BaSr3Mg2SbAs3 (Cm)

This crystal was modelled from Ba2MgP2 (Cmc21; itself a constructed crystal) by replacing 75% of the Ba by Sr in an ordered pattern, then replacing P by Sb, then replacing 75% of the Sb by As in an ordered pattern.

How was it computed?
r2SCAN: meta-GGA DFT, gave the structure
HSE06: hybrid DFT, relaxed for itself
PBEsol: plane-wave DFT, relaxed for itself

Computing times, on virtual CPUs of a shared AMD EPYC server
Method | k-points | One run
r2SCAN | 5×3×5 | 1.7 min on 1 CPU
PBEsol | 5×3×5 | 60 s on 1 CPU
HSE06 | 4×2×4 | 92 s on 2 CPUs
One run is the wall time to compute the 10-atom cell from scratch, at fixed geometry with those k-points, plus any analysis of its bands, orbitals and charges, which differs between methods. Semilocal runs correct the energies, forces and stresses of HSE06 for a coarse k-mesh, and a single run's time leaves them out.

Spin-orbit coupling is left out of the properties listed below, though the crystal holds Sb. The HSE06 k-mesh is coarse, which can put its gap about 0.05 eV off.

Where are the atoms?
The crystal is monoclinic (Cm). Its primitive cell in POSCAR format:
BaSr3Mg2SbAs3
1.0
4.5283 0 0
0 0.0017 8.1831
2.2642 -8.4606 -0.0015
Mg As Sb Sr Ba
2 3 1 3 1
Direct
0.4044 0.65 0.1912
0.5983 0.1389 0.8034
0.1709 0.2197 0.6582
0.8249 0.7202 0.3502
0.5629 0.7918 0.8743
0.4385 0.304 0.1231
0.0457 0.5014 0.9085
0.2054 0.8441 0.5891
0.7896 0.3484 0.4207
0.9594 0.9896 0.0812

What is known of its stability?
At 0 K, r2SCAN finds no imaginary vibration at the zone centre. Its r2SCAN energy of mixing from BaSr3Mg2Sb4 and BaSr3Mg2As4 in the Cm structure is +8 meV/atom.

What does the calculation predict?
Property | r2SCAN | HSE06 | PBEsol
Band gap (eV) | 1.21 | 1.37 | 0.79
Formation energy (eV/atom) | −1.219 | −1.155 | −1.021
Volume per atom (Å³) | 31.35 | 31.28 | 30.34
Bulk modulus (GPa) | n/a | 39 | 39
Harmonic-mean electron mass (m_e) | n/a | 0.180 | 0.155
Harmonic-mean hole mass (m_e) | 0.44 | 0.42 | 0.36

In r2SCAN the gap is direct; the valence edge is mainly Sb p and As p.